Monoclinic PtBr2ClI from first principles

This crystal was derived from PtCl3I (C2/m; itself a constructed crystal) by replacing 66.7% of the Cl by Br in an ordered pattern.

rVV10: plane-wave DFT (our DFT code), gave the structure
HSE06+D3(BJ): hybrid DFT (our DFT code), relaxed for itself
HISS+SOC: hybrid DFT (our DFT code), at the rVV10 geometry

Computing times, on virtual CPUs of a shared AMD EPYC server
Method | k-points | One run
rVV10 (our DFT code) | 5×5×5 | 54 s on 1 CPU
r2SCAN+D3(BJ) (our DFT code) | 5×5×5 | 54 s on 1 CPU
TASK (VASP) | 5×5×5 | not given
HISS+SOC (our DFT code) | 3×3×3 | 3.8 min on 4 CPUs
HSE06+D3(BJ) (our DFT code) | 3×3×3 | 62 s on 1 CPU
One run is the wall time to compute the 10-atom cell from scratch, at fixed geometry with those k-points, plus any analysis of its bands, orbitals and charges, which differs between methods. Semilocal runs correct the energies, forces and stresses of HSE06+D3(BJ) (our DFT code) for a coarse k-mesh, and a single run's time leaves them out.

The formation energy's elemental references include the Br2 molecule and the I2 molecule. HSE06+D3(BJ) (our DFT code): In tests on layered crystals, this functional made a layer's own lattice about 1% too small, and put the layers about 3% too close. HISS is a doubly range-separated hybrid on PBE, with exact exchange only at middle range. The HSE06+D3(BJ) k-mesh is coarse, which can put its gap about 0.05 eV off. The geometry comes from the rVV10 functional, which tends to make lattice constants too large, by up to about 3%.

The crystal is monoclinic (C2/m). Its primitive cell in extended XYZ format, in Å:
10
Lattice="2.4054 -6.3451 -0.1458 6.7856 0.0302 -0.1458 -4.4279 3.0423 6.5389" pbc="T T T"
Cl 1.036 -0.712 1.042
Cl 3.727 -2.561 5.205
Br 0.306 -2.567 4.348
Br 4.457 -0.705 1.9
Br 2.257 -3.907 1.9
Br 2.506 0.635 4.348
I -1.061 0.729 5.357
I 5.825 -4.002 0.89
Pt 3.467 -4.8 -0.146
Pt 5.724 -1.515 -0.146

At 0 K, rVV10 finds no imaginary vibration at the zone centre. Its rVV10 energy of mixing from PtCl3I and PtBr3I in the C2/m structure is +9 meV/atom.

Band gap (eV): rVV10 gives 0.35, HSE06+D3(BJ) gives 1.13, HISS+SOC gives 1.26
Formation energy (eV/atom): rVV10 gives −0.579, HSE06+D3(BJ) gives −0.515
Volume per atom (Å³): rVV10 gives 27.60, HSE06+D3(BJ) gives 25.96
Bulk modulus (GPa): rVV10 gives 29

In rVV10 the gap is indirect; the valence edge is mainly Br p; the conduction edge is mainly Pt d and Br p.